Relaxed point defects in CuSi2AlP4 (I-4)

Each is one defect in a periodic cell, named by the atoms that it adds and removes. Nearby atoms may have rearranged, and its site needn't be the most stable one. Unless it was free, the lattice is the bulk crystal's, which may come from another functional.

Cu in place of one Al atom (Al5Cu7P24Si12, charge -1, atomic moments summing to 0.7 μB), loosely relaxed in r2SCAN:
48
Lattice="2.6596 -7.9788 -5.2198 2.6596 7.9788 -5.2198 7.9788 -2.6596 5.2198" pbc="T T T"
Si 5.339 -2.676 -7.801
Al 7.973 -0.001 -7.824
P 6.623 -3.983 -6.512
P 4.044 -1.371 -6.486
P 9.367 -1.375 -6.488
P 6.585 1.37 -6.483
P 4.058 3.954 -6.469
Si 5.334 -5.285 -5.245
Cu 7.963 -2.661 -5.23
Si 5.291 0.015 -5.209
Si 10.641 -0.008 -5.223
Cu 2.672 2.651 -5.209
Si 5.353 5.292 -5.173
P 6.674 -6.594 -3.965
P 3.948 -4.043 -3.955
P 9.273 -4.046 -3.97
P 6.674 -1.272 -3.961
P 12.007 -1.285 -3.963
P 9.28 1.279 -3.967
P 4.001 1.3 -3.903
P 6.663 3.975 -3.907
P 3.954 6.584 -3.949
Si 2.655 -5.317 -2.613
Si 7.975 -5.317 -2.628
Al 5.31 -2.651 -2.604
Al 10.639 -2.671 -2.613
Si 2.669 0.02 -2.638
Si 7.961 0.026 -2.612
Cu 5.292 2.666 -2.62
Al 10.637 2.658 -2.6
P 9.244 -6.609 -1.269
P 6.708 -4.027 -1.272
P 3.924 -1.294 -1.252
P 9.257 -1.29 -1.255
P 1.389 1.293 -1.265
P 6.658 1.329 -1.325
P 9.243 4.035 -1.276
Cu 5.32 -5.307 -0.012
Cu 10.631 -5.319 -0.006
Si 7.979 -2.658 -0.001
Cu 0.006 -0.012 -0.012
Cu 5.337 0.023 -0.028
Si 7.962 2.639 -0.037
P 9.338 -3.94 1.263
P 6.616 -1.368 1.252
P 9.347 1.389 1.261
Si 5.295 -2.675 2.559
Al 7.988 0.005 2.61

Cu in place of one Si atom (Al6Cu7P24Si11, charge -3), relaxed in r2SCAN:
48
Lattice="2.6596 -7.9788 -5.2198 2.6596 7.9788 -5.2198 7.9788 -2.6596 5.2198" pbc="T T T"
Si 5.318 -2.629 -7.844
Al 7.91 0.044 -7.765
P 6.609 -3.954 -6.529
P 9.344 -1.354 -6.516
P 4.059 -1.341 -6.501
P 6.589 1.391 -6.457
P 4.056 3.946 -6.467
Cu 2.678 -2.651 -5.255
Si 5.409 0.007 -5.251
Si 5.317 -5.244 -5.19
Cu 7.981 -2.667 -5.233
Si 10.638 -0.07 -5.181
Cu 8.002 2.634 -5.182
Cu 2.651 2.674 -5.195
Si 5.235 5.315 -5.244
P 6.662 -6.6 -3.957
P 3.961 -4.046 -3.97
P 12.009 -1.261 -3.977
P 3.979 1.251 -3.98
P 6.674 4.064 -3.994
P 3.938 6.637 -3.957
P 9.262 -4.054 -3.943
P 6.695 -1.302 -3.92
P 9.306 1.268 -3.922
Al 10.685 -2.611 -2.672
Cu 2.663 -5.317 -2.624
Si 7.964 -5.343 -2.607
Al 5.292 -2.715 -2.646
Si 2.678 0.004 -2.618
Si 7.999 -0.008 -2.613
Al 5.332 2.66 -2.648
Si 7.946 5.32 -2.623
Al 10.683 2.617 -2.533
P 3.922 -1.313 -1.267
P 9.266 -1.297 -1.253
P 1.417 1.298 -1.254
P 6.704 1.285 -1.268
P 9.223 4.014 -1.298
P 9.222 -6.626 -1.239
P 6.702 -4.046 -1.248
Si 7.996 -2.678 0.003
Cu 5.307 -0.008 -0.004
Si 7.97 2.664 0.005
P 9.35 -3.953 1.27
P 6.623 -1.391 1.267
P 9.32 1.387 1.283
Al 7.973 -0.001 2.651
Cu 7.942 -2.661 5.17

Cu in place of one Si atom (Al6Cu7P24Si11, charge -2, atomic moments summing to 0.6 μB), relaxed in r2SCAN:
48
Lattice="2.6596 -7.9788 -5.2198 2.6596 7.9788 -5.2198 7.9788 -2.6596 5.2198" pbc="T T T"
Si 5.32 -2.634 -7.845
Al 7.912 0.057 -7.79
P 6.613 -3.946 -6.528
P 9.332 -1.355 -6.524
P 4.06 -1.348 -6.496
P 4.06 3.915 -6.45
P 6.581 1.405 -6.435
Si 5.323 -5.247 -5.21
Cu 2.678 -2.652 -5.25
Cu 7.984 -2.665 -5.234
Si 10.634 -0.064 -5.213
Si 5.38 0.007 -5.232
Cu 8.005 2.642 -5.187
Cu 2.648 2.668 -5.189
Si 5.262 5.311 -5.238
P 6.662 -6.593 -3.965
P 3.979 -4.042 -3.971
P 11.981 -1.265 -3.968
P 3.963 1.256 -3.961
P 6.681 4.055 -3.978
P 3.938 6.63 -3.965
P 9.259 -4.054 -3.949
P 6.701 -1.298 -3.933
P 9.305 1.26 -3.934
Al 10.664 -2.63 -2.661
Cu 2.671 -5.321 -2.648
Si 7.965 -5.34 -2.612
Al 5.302 -2.699 -2.646
Si 2.67 -0.001 -2.604
Si 7.994 -0.009 -2.612
Al 10.689 2.612 -2.555
Al 5.331 2.655 -2.633
Si 7.953 5.323 -2.623
P 6.706 -4.043 -1.252
P 3.928 -1.312 -1.263
P 9.263 -1.298 -1.251
P 1.408 1.304 -1.251
P 6.709 1.283 -1.265
P 9.233 4.021 -1.284
P 9.23 -6.621 -1.246
Si 7.992 -2.675 0.008
Cu 5.31 -0.004 -0.004
Si 7.972 2.663 0.007
P 9.356 -3.954 1.273
P 6.618 -1.387 1.266
P 9.325 1.387 1.279
Al 7.974 -0.001 2.641
Cu 7.946 -2.656 5.186

Al in place of one P atom (Al7Cu6P23Si12, charge -2), relaxed in r2SCAN:
48
Lattice="2.6596 -7.9788 -5.2198 2.6596 7.9788 -5.2198 7.9788 -2.6596 5.2198" pbc="T T T"
Si 5.342 -2.637 -7.808
P 6.603 -3.917 -6.499
P 4.063 -1.354 -6.473
P 9.415 -1.373 -6.498
P 6.59 1.359 -6.488
P 4.035 3.932 -6.486
Cu 8.02 -2.668 -5.254
Si 5.336 -5.283 -5.237
Si 5.318 0.008 -5.204
P 3.955 -4.023 -3.962
P 6.708 -1.299 -4.016
P 12.031 -1.282 -3.968
P 9.299 1.248 -3.987
P 3.933 1.301 -4.002
P 6.683 4.051 -3.981
P 6.661 -6.553 -3.929
P 9.316 -4.001 -3.935
P 3.976 6.607 -3.949
Al 5.354 -7.982 -2.607
Si 2.665 -5.316 -2.613
Si 7.997 -5.27 -2.63
Al 10.66 -2.656 -2.584
Al 5.333 -2.616 -2.625
Si 2.664 0.032 -2.645
Si 7.973 -0.004 -2.629
Al 10.619 2.649 -2.604
Al 5.322 2.668 -2.598
P 9.268 -6.591 -1.291
P 6.697 -4.012 -1.272
P 3.882 -1.301 -1.285
P 9.265 -1.312 -1.298
P 1.398 1.315 -1.278
P 9.271 4.005 -1.227
Al 6.564 1.154 -1.132
Si 8.019 -7.968 -0.014
Cu 5.327 -5.329 -0.013
Cu 10.628 -5.296 -0.005
Si 2.662 -2.658 -0.012
Si 7.976 -2.629 -0.025
Cu 0.03 0.007 -0.019
Cu 10.595 0.003 -0.028
Si 7.981 2.632 0.033
Cu 5.108 -0.149 0.155
P 9.318 -3.915 1.259
P 6.601 -1.367 1.259
P 9.391 1.424 1.289
Si 5.36 -2.695 2.608
Al 8.004 0.032 2.573

Al in place of one P atom (Al7Cu6P23Si12, charge -1, atomic moments summing to 0.4 μB), relaxed in r2SCAN:
48
Lattice="2.6596 -7.9788 -5.2198 2.6596 7.9788 -5.2198 7.9788 -2.6596 5.2198" pbc="T T T"
Si 5.345 -2.622 -7.811
P 6.592 -3.906 -6.497
P 4.066 -1.353 -6.475
P 9.394 -1.367 -6.498
P 6.597 1.368 -6.486
P 4.04 3.943 -6.492
Cu 8.022 -2.677 -5.255
Si 5.326 -5.276 -5.244
Si 5.327 0.003 -5.21
P 3.95 -4.03 -3.966
P 6.711 -1.312 -4.022
P 12.028 -1.271 -3.975
P 9.283 1.249 -3.977
P 3.915 1.284 -4.021
P 6.68 4.036 -3.968
P 3.977 6.614 -3.969
P 6.675 -6.535 -3.949
P 9.309 -3.98 -3.909
Si 2.653 0.018 -2.655
Al 5.344 -7.969 -2.613
Si 2.667 -5.316 -2.617
Si 7.999 -5.265 -2.613
Al 5.345 -2.647 -2.644
Al 10.677 -2.642 -2.579
Si 7.988 -0.047 -2.633
Al 10.607 2.646 -2.601
Al 5.245 2.671 -2.617
P 9.267 -6.593 -1.286
P 6.702 -4.012 -1.255
P 3.902 -1.311 -1.314
P 9.281 -1.313 -1.282
P 1.408 1.3 -1.272
Al 6.582 1.199 -1.16
P 9.247 4.016 -1.239
Si 8.006 -7.967 -0.015
Cu 5.326 -5.324 -0.008
Cu 10.639 -5.303 -0.015
Si 2.667 -2.668 -0.008
Si 8.005 -2.648 -0.017
Cu 0.018 0.007 -0.026
Cu 10.604 0.023 -0.027
Si 7.981 2.658 0.086
Cu 5.095 -0.17 0.177
P 9.325 -3.948 1.263
P 6.639 -1.374 1.259
P 9.401 1.429 1.299
Si 5.335 -2.68 2.605
Al 8.021 0.032 2.599

Al in place of one Cu atom (Al7Cu5P24Si12, charge +2), loosely relaxed in r2SCAN:
48
Lattice="2.6596 -7.9788 -5.2198 2.6596 7.9788 -5.2198 7.9788 -2.6596 5.2198" pbc="T T T"
Si 5.275 -2.686 -7.797
P 6.592 -3.948 -6.478
P 4.038 -1.369 -6.471
P 9.364 -1.389 -6.479
P 6.597 1.362 -6.467
P 4.048 3.934 -6.475
Si 5.338 -5.286 -5.173
Cu 7.972 -2.661 -5.227
Si 5.321 -0.007 -5.207
Cu 2.663 2.65 -5.226
P 6.694 -6.599 -3.965
P 3.947 -4.022 -3.954
P 9.264 -4.04 -3.966
P 6.691 -1.279 -3.966
P 3.954 1.281 -3.963
P 9.268 1.268 -3.97
P 6.685 4.025 -3.967
P 11.965 -1.244 -3.915
P 3.991 6.549 -3.916
Si 2.682 -0.034 -2.655
Al 5.352 -7.947 -2.574
Si 2.705 -5.301 -2.584
Si 7.968 -5.307 -2.616
Al 5.337 -2.652 -2.604
Al 10.594 -2.691 -2.565
Si 7.98 -0.007 -2.621
Al 5.315 2.654 -2.601
P 9.249 -6.595 -1.269
P 6.704 -4.03 -1.261
P 3.943 -1.278 -1.268
P 9.246 -1.279 -1.253
P 1.429 1.338 -1.312
P 6.71 1.284 -1.273
P 9.205 3.979 -1.32
Si 7.961 -7.96 -0.037
Cu 5.325 -5.321 -0.011
Cu 10.631 -5.323 -0.008
Si 2.696 -2.677 -0.036
Si 7.979 -2.661 -0.008
Cu 5.32 0.011 -0.014
Si 7.952 2.628 0.032
P 9.34 -3.943 1.245
P 6.612 -1.375 1.238
P 9.355 1.372 1.247
Al 8.015 -5.364 2.57
Si 5.295 -2.623 2.556
Al 7.939 0.032 2.576
Al 7.978 -2.664 5.204

Si in place of one Cu atom (Al6Cu5P24Si13, charge +3), loosely relaxed in r2SCAN:
48
Lattice="2.6596 -7.9788 -5.2198 2.6596 7.9788 -5.2198 7.9788 -2.6596 5.2198" pbc="T T T"
Si 5.242 -2.679 -7.792
P 6.569 -3.957 -6.495
P 4.028 -1.368 -6.457
P 9.346 -1.399 -6.491
P 4.052 3.914 -6.478
P 6.596 1.358 -6.445
Si 5.325 -5.28 -5.15
Cu 7.953 -2.673 -5.238
Si 5.311 -0.01 -5.189
Cu 2.664 2.647 -5.225
P 6.697 -6.59 -3.967
P 9.252 -4.037 -3.971
P 6.694 -1.281 -3.965
P 12 -1.296 -3.956
P 9.286 1.26 -3.959
P 6.679 4.035 -3.955
P 3.957 6.587 -3.951
P 3.941 -4.015 -3.946
P 3.938 1.284 -3.948
Si 2.679 -0.058 -2.652
Al 5.35 -7.921 -2.572
Si 2.732 -5.314 -2.581
Si 7.964 -5.302 -2.611
Al 10.586 -2.715 -2.563
Al 5.346 -2.65 -2.601
Si 7.986 -0.012 -2.623
Al 5.31 2.654 -2.599
P 9.247 -6.591 -1.268
P 6.702 -4.029 -1.256
P 3.958 -1.266 -1.266
P 9.26 -1.276 -1.261
P 1.385 1.307 -1.28
P 6.735 1.308 -1.284
P 9.247 4.008 -1.285
Si 7.956 -7.966 -0.063
Si 2.706 -2.674 -0.064
Cu 5.331 -5.321 -0.003
Cu 10.627 -5.329 -0.005
Si 7.987 -2.66 -0.018
Cu 5.333 0.037 -0.02
Si 7.957 2.627 0.062
P 9.343 -3.943 1.238
P 6.617 -1.366 1.218
P 9.36 1.358 1.253
Si 5.303 -2.596 2.546
Al 8.048 -5.371 2.566
Al 7.914 0.036 2.572
Si 7.982 -2.669 5.196

Si in place of one Cu atom (Al6Cu5P24Si13, charge +2, atomic moments summing to 0.3 μB), loosely relaxed in r2SCAN:
48
Lattice="2.6596 -7.9788 -5.2198 2.6596 7.9788 -5.2198 7.9788 -2.6596 5.2198" pbc="T T T"
Si 5.337 0 -10.354
Si 5.273 -2.675 -7.82
P 6.571 -3.955 -6.497
P 4.042 -1.361 -6.485
P 9.338 -1.38 -6.498
P 6.588 1.357 -6.49
P 4.058 3.906 -6.486
Si 5.32 -5.29 -5.163
Cu 7.955 -2.666 -5.238
Si 5.316 0 -5.204
Cu 2.666 2.645 -5.217
P 6.688 -6.594 -3.97
P 3.939 -4.02 -3.96
P 9.258 -4.029 -3.972
P 6.694 -1.272 -3.968
P 11.92 -1.227 -3.997
P 9.241 1.319 -3.953
P 4.02 6.513 -4.005
P 3.944 1.278 -3.937
P 6.739 3.991 -3.941
Al 5.328 -7.951 -2.607
Si 2.695 -5.323 -2.615
Si 7.965 -5.3 -2.622
Al 5.344 -2.652 -2.611
Al 10.598 -2.685 -2.582
Si 2.671 -0.064 -2.632
Si 7.98 0.008 -2.62
Al 5.323 2.655 -2.593
P 9.226 -6.587 -1.269
P 6.711 -4.021 -1.269
P 3.955 -1.295 -1.26
P 9.257 -1.273 -1.265
P 1.373 1.277 -1.259
P 6.733 1.309 -1.261
P 9.282 4.037 -1.247
Si 7.896 -7.913 -0.04
Cu 5.326 -5.323 -0.044
Cu 10.634 -5.322 -0.026
Si 2.749 -2.743 -0.037
Si 7.988 -2.657 -0.011
Cu 5.326 0.023 -0.015
Si 7.972 2.642 0.065
P 9.347 -3.949 1.238
P 6.614 -1.373 1.232
P 9.351 1.35 1.266
Al 8.04 -5.352 2.594
Si 5.321 -2.611 2.582
Al 7.912 0.019 2.602

Si in place of one Al atom (Al15Cu16P64Si33, charge +1), relaxed in r2SCAN:
128
Lattice="0 -10.6384 -10.4396 -10.6384 0 -10.4396 10.6384 0 -10.4396" pbc="T T T"
P 1.284 -9.261 -27.378
Si -5.314 -10.634 -26.096
Si 0.025 -10.624 -26.113
Cu -2.647 -7.982 -26.081
Cu 2.644 -7.976 -26.081
P 3.952 -9.36 -24.844
P -1.327 -9.312 -24.809
P 1.327 -6.646 -24.812
Si -2.654 -10.628 -23.463
Si 2.65 -10.633 -23.517
Si 0.001 -7.977 -23.491
Al 5.324 -7.985 -23.488
Si 2.652 -5.332 -23.463
P 1.334 -9.308 -22.17
P -1.34 -6.654 -22.17
P 6.703 -9.356 -22.139
P -3.936 -9.347 -22.132
P 3.935 -6.614 -22.133
P 1.376 -4.033 -22.135
Cu 0.003 -10.624 -20.882
Cu 5.312 -10.637 -20.87
Si -2.65 -8.006 -20.866
Si 2.644 -7.952 -20.868
Cu -5.319 -5.321 -20.871
Cu -0.009 -5.337 -20.882
Cu 5.316 -5.316 -20.872
Si -2.658 -2.665 -20.881
Cu -0.003 -0.004 -20.876
P -6.608 -9.254 -19.626
P -1.283 -9.263 -19.603
P 4.012 -9.257 -19.624
P 9.343 -9.255 -19.629
P -4.016 -6.699 -19.623
P 1.281 -6.695 -19.601
P 6.606 -6.704 -19.625
P -1.291 -3.939 -19.621
P 4.026 -3.935 -19.619
P 1.292 -1.385 -19.623
Al 7.976 -10.636 -18.277
Si -5.317 -7.984 -18.273
Si -0.002 -7.98 -18.252
Si 5.313 -7.973 -18.273
Al -2.658 -5.315 -18.261
Al 2.661 -5.311 -18.262
Si 0.004 -2.657 -18.268
P -4.045 -9.271 -16.919
P 1.274 -9.271 -16.91
P 6.596 -9.265 -16.919
P -6.599 -6.692 -16.918
P -1.278 -6.689 -16.91
P 4.041 -6.689 -16.917
P 9.353 -6.698 -16.939
P -4.049 -3.946 -16.91
P 1.272 -3.945 -16.914
P 6.59 -3.949 -16.921
P -1.277 -1.358 -16.914
P 4.044 -1.371 -16.921
Si -5.326 -5.324 -15.657
Si -0.001 -5.317 -15.656
Si 5.316 -5.316 -15.663
Si 10.61 -5.334 -15.674
Cu 2.662 -2.659 -15.652
Cu 7.971 -2.661 -15.652
Cu -2.665 -7.981 -15.647
Cu 2.659 -7.979 -15.645
Cu -7.984 -2.667 -15.649
Cu -2.659 -2.654 -15.648
P -1.37 -9.365 -14.398
P 3.954 -9.362 -14.396
P -3.956 -6.597 -14.398
P 1.367 -6.593 -14.397
P 6.684 -6.599 -14.404
P -6.706 -4.062 -14.396
P -1.372 -4.044 -14.398
P 3.952 -4.042 -14.397
P 9.272 -4.044 -14.407
P -3.936 -1.26 -14.395
P 1.364 -1.275 -14.408
P 6.684 -1.279 -14.397
Al -0.002 -7.979 -13.05
Si 2.658 -5.318 -13.05
Si 7.986 -5.325 -13.077
Al -5.321 -2.661 -13.056
Al -0.004 -2.663 -13.055
Si 7.978 -0.004 -13.051
Al 5.315 -7.975 -13.047
Si -2.664 -5.319 -13.05
Al 5.318 -2.66 -13.048
P 1.384 -9.351 -11.701
P -1.388 -6.607 -11.701
P 3.933 -6.605 -11.7
P -3.939 -4.029 -11.703
P 1.383 -4.026 -11.703
P 6.718 -4.048 -11.7
P -6.704 -1.293 -11.703
P -1.38 -1.291 -11.697
P 3.916 -1.273 -11.7
P 9.252 -1.295 -11.702
Si -2.664 -7.979 -10.447
Si 2.66 -7.979 -10.446
Cu -0.003 -5.316 -10.436
Si -7.978 -2.661 -10.441
Si -2.664 -2.661 -10.441
Si 2.653 -2.655 -10.442
Cu -5.322 -0.006 -10.432
P 1.29 -6.704 -9.189
P -1.293 -3.935 -9.183
P 4.027 -3.932 -9.185
P -4.029 -1.387 -9.18
P 1.288 -1.381 -9.179
P 6.608 -1.387 -9.184
Si -0.002 -7.981 -7.846
Al -2.67 -5.316 -7.84
Al 2.661 -5.325 -7.84
Si -5.321 -2.66 -7.831
Si -0.006 -2.665 -7.826
Si 5.318 -2.66 -7.828
Al -7.97 -0.004 -7.841
Al -2.663 -0.01 -7.824
Al 2.657 -0.004 -7.821
P 1.276 -3.966 -6.475
P -1.276 -1.375 -6.475
P 4.047 -1.373 -6.47
Si -5.319 -0.004 -5.223
Si -0.002 -0.004 -5.216
P 1.37 -1.277 -3.959
Al 0.002 -2.658 -2.614
Si 2.66 0 -2.61

Al in place of one Si atom (Al17Cu16P64Si31, charge -1), relaxed in r2SCAN:
128
Lattice="0 -10.6384 -10.4396 -10.6384 0 -10.4396 10.6384 0 -10.4396" pbc="T T T"
Al 2.654 -10.632 -28.688
P 1.312 -9.308 -27.316
Cu -2.671 -7.98 -26.068
Cu 2.67 -7.972 -26.069
P -1.357 -9.373 -24.851
P 3.953 -9.369 -24.834
P 1.357 -6.58 -24.849
Al 0.001 -7.978 -23.509
P 6.682 -9.343 -22.164
P -3.929 -9.35 -22.148
P 1.383 -9.345 -22.142
P -1.381 -6.61 -22.142
P 3.932 -6.601 -22.148
P 1.389 -4.019 -22.136
Cu -5.32 -10.628 -20.872
Cu 0 -10.637 -20.871
Cu 5.32 -10.636 -20.872
Si -2.663 -7.976 -20.885
Si 2.664 -7.977 -20.887
Si 7.963 -8.01 -20.881
Cu -5.318 -5.315 -20.873
Cu 0.001 -5.315 -20.874
Cu 5.32 -5.32 -20.871
P 9.301 -9.287 -19.662
P 4.027 -9.251 -19.618
P -6.617 -9.25 -19.618
P -1.293 -9.25 -19.619
P -4.025 -6.701 -19.617
P 1.295 -6.704 -19.622
P 6.618 -6.701 -19.618
P -1.288 -3.927 -19.62
P 4.032 -3.929 -19.62
P 1.293 -1.373 -19.621
Al 7.98 -10.63 -18.295
Si -5.328 -7.976 -18.272
Si 0.002 -7.977 -18.271
Si 5.33 -7.977 -18.273
Al -2.657 -5.312 -18.275
Al 2.665 -5.316 -18.274
Si 5.32 -2.656 -18.263
Si 0 -2.645 -18.271
Al 7.988 -5.32 -18.248
P -4.047 -9.263 -16.921
P 1.275 -9.268 -16.919
P 6.601 -9.266 -16.918
P -6.598 -6.687 -16.916
P -1.271 -6.684 -16.92
P 4.049 -6.689 -16.923
P 9.329 -6.646 -16.876
P -4.044 -3.943 -16.92
P 1.275 -3.946 -16.925
P 6.591 -3.942 -16.925
P -1.275 -1.363 -16.921
P 4.049 -1.372 -16.924
Si -5.323 -10.637 -15.663
Si 5.325 -10.634 -15.668
Cu -2.66 -7.974 -15.654
Cu 2.661 -7.975 -15.653
Si -5.324 -5.315 -15.667
Si 0.002 -5.312 -15.658
Si 5.322 -5.314 -15.663
Si 10.606 -5.301 -15.664
Cu -2.655 -2.657 -15.651
Cu 2.657 -2.654 -15.656
Cu 7.979 -2.659 -15.654
Si 0.034 -0.012 -15.663
P -1.364 -9.358 -14.4
P 3.96 -9.361 -14.403
P -3.959 -6.589 -14.404
P 1.365 -6.594 -14.398
P 6.688 -6.581 -14.394
P -6.687 -4.04 -14.398
P -1.371 -4.046 -14.391
P 3.952 -4.038 -14.408
P 9.276 -4.022 -14.378
P -3.949 -1.271 -14.399
P 1.365 -1.293 -14.376
P 6.686 -1.275 -14.406
Si -2.666 -10.635 -13.056
Al -5.329 -7.981 -13.065
Al 5.331 -7.971 -13.065
Si -7.991 -5.315 -13.057
Si 2.668 -5.317 -13.056
Al -5.317 -2.656 -13.051
Al 5.32 -2.658 -13.055
Si -2.645 0.001 -13.056
Si 2.662 -10.621 -13.044
Al 0 -7.976 -13.037
Si -2.66 -5.33 -13.045
Si 7.981 -5.311 -13.048
Al 0.007 -2.668 -13.041
Si 2.661 -0.004 -13.048
P 1.396 -9.335 -11.689
P -1.395 -6.616 -11.689
P 3.958 -6.608 -11.724
P -3.932 -4.029 -11.699
P 1.395 -4.028 -11.707
P 6.705 -4.024 -11.696
P -6.703 -1.284 -11.699
P -1.383 -1.295 -11.696
P 3.938 -1.288 -11.696
P 9.247 -1.286 -11.711
Cu -0.004 -5.305 -10.455
Si 2.675 -7.94 -10.441
Si -2.659 -2.661 -10.434
Si 2.662 -2.659 -10.442
Si 7.98 -2.652 -10.443
Si -7.979 -2.65 -10.433
P 1.338 -6.663 -9.223
P -1.29 -3.939 -9.182
P 4.035 -3.926 -9.179
P -4.032 -1.383 -9.181
P 1.292 -1.387 -9.178
P 6.608 -1.388 -9.179
Al 2.662 -5.323 -7.858
Al 0.002 -7.976 -7.835
Si 0.002 -2.668 -7.829
Si 5.321 -2.658 -7.837
Al -2.664 0.001 -7.833
Al 2.662 -0.003 -7.833
P 1.279 -3.952 -6.482
P -1.274 -1.368 -6.483
P 4.049 -1.371 -6.48
Cu 2.656 -2.655 -5.212
Si -0.001 -0.001 -5.219
P 1.373 -1.266 -3.951
Al -0.003 -2.648 -2.604
Cu 0.001 -0.006 -0.016
